Relaxed structures: Im-3m Cs(110) on P6/mmm ZrB2(10-11)

2 cells of Cs(110) on 4 of ZrB2(10-11), with [001] along [1-210]; the film is strained by +2.9% and +2.7% in the plane and −1.4% along its normal. The learned potential PET-MAD placed the film on the substrate, for up to three pairs of terminations. DFT then relaxed up to 6 Å on each side of the interface, with the rest of the substrate held and the rest of the film rigid, and the same atoms of each slab alone.

The interface (B48Cs6Zr24), relaxed in r2SCAN+rVV10:
78
Lattice="-6.3291 0 0 0 -8.965 0 0 0 35.84" pbc="T T F"
B -6.327 -6.495 6.572
B -3.163 -6.495 6.572
B -4.745 -2.013 6.572
B -1.581 -2.013 6.572
Zr -4.746 -8.394 6.819
Zr -1.582 -8.394 6.819
Zr -3.164 -3.911 6.819
Zr 0.001 -3.911 6.819
B -4.745 -5.885 7.049
B -1.581 -5.885 7.049
B -6.327 -1.402 7.049
B -3.163 -1.402 7.049
B -4.746 -4.738 8.598
B -1.582 -4.738 8.598
B -3.164 -0.256 8.598
B 0.001 -0.256 8.598
Zr -3.165 -6.7 8.994
Zr 0 -6.7 8.994
Zr -4.747 -2.218 8.994
Zr -1.583 -2.218 8.994
B -4.747 -8.658 9.303
B -1.583 -8.658 9.303
B -3.165 -4.175 9.303
B 0 -4.175 9.303
B -4.746 -7.543 10.773
B -1.582 -7.543 10.773
B -3.164 -3.06 10.773
B 0 -3.06 10.773
Zr -4.747 -5.016 11.128
Zr -1.582 -5.016 11.128
Zr -3.164 -0.533 11.128
Zr 0 -0.533 11.128
B -3.165 -6.989 11.485
B 0 -6.989 11.485
B -4.747 -2.506 11.485
B -1.582 -2.506 11.485
B -3.165 -5.872 12.931
B 0 -5.872 12.931
B -4.747 -1.389 12.931
B -1.582 -1.389 12.931
Zr -4.747 -7.836 13.296
Zr -1.582 -7.836 13.294
Zr -3.165 -3.353 13.294
Zr 0 -3.353 13.296
B -4.747 -5.305 13.644
B -1.582 -5.305 13.644
B -3.165 -0.822 13.644
B 0 -0.823 13.644
B -3.165 -8.674 15.13
B 0 -8.673 15.129
B -4.747 -4.19 15.13
B -1.582 -4.192 15.13
Zr -3.164 -6.143 15.436
Zr 0 -6.145 15.442
Zr -4.747 -1.662 15.443
Zr -1.583 -1.66 15.436
B -4.746 -8.101 15.842
B -1.583 -8.098 15.841
B -3.164 -3.616 15.842
B -0.001 -3.619 15.842
B -4.745 -6.958 17.358
B -1.582 -6.954 17.35
B -3.165 -2.472 17.35
B -0.002 -2.475 17.359
Zr -3.163 -8.938 17.605
Zr -0.002 -8.928 17.598
Zr -1.584 -4.455 17.605
Zr -4.745 -4.446 17.599
B -6.325 -6.347 17.896
B -3.163 -6.344 17.871
B -4.751 -1.864 17.897
B -1.585 -1.861 17.87
Cs -4.351 -6.959 20.821
Cs -0.421 -2.462 20.823
Cs -0.812 -5.9 25.112
Cs -3.977 -1.417 25.112
Cs -3.975 -5.901 29.399
Cs -0.811 -1.418 29.399

The strained slab of Im-3m Cs(110) alone (Cs6), relaxed in r2SCAN+rVV10:
6
Lattice="-6.3291 0 0 0 -8.965 0 0 0 22.4" pbc="T T F"
Cs -3.954 -5.733 6.896
Cs -0.793 -1.258 6.882
Cs -0.82 -5.834 11.23
Cs -3.985 -1.352 11.23
Cs -3.983 -5.836 15.518
Cs -0.819 -1.353 15.518
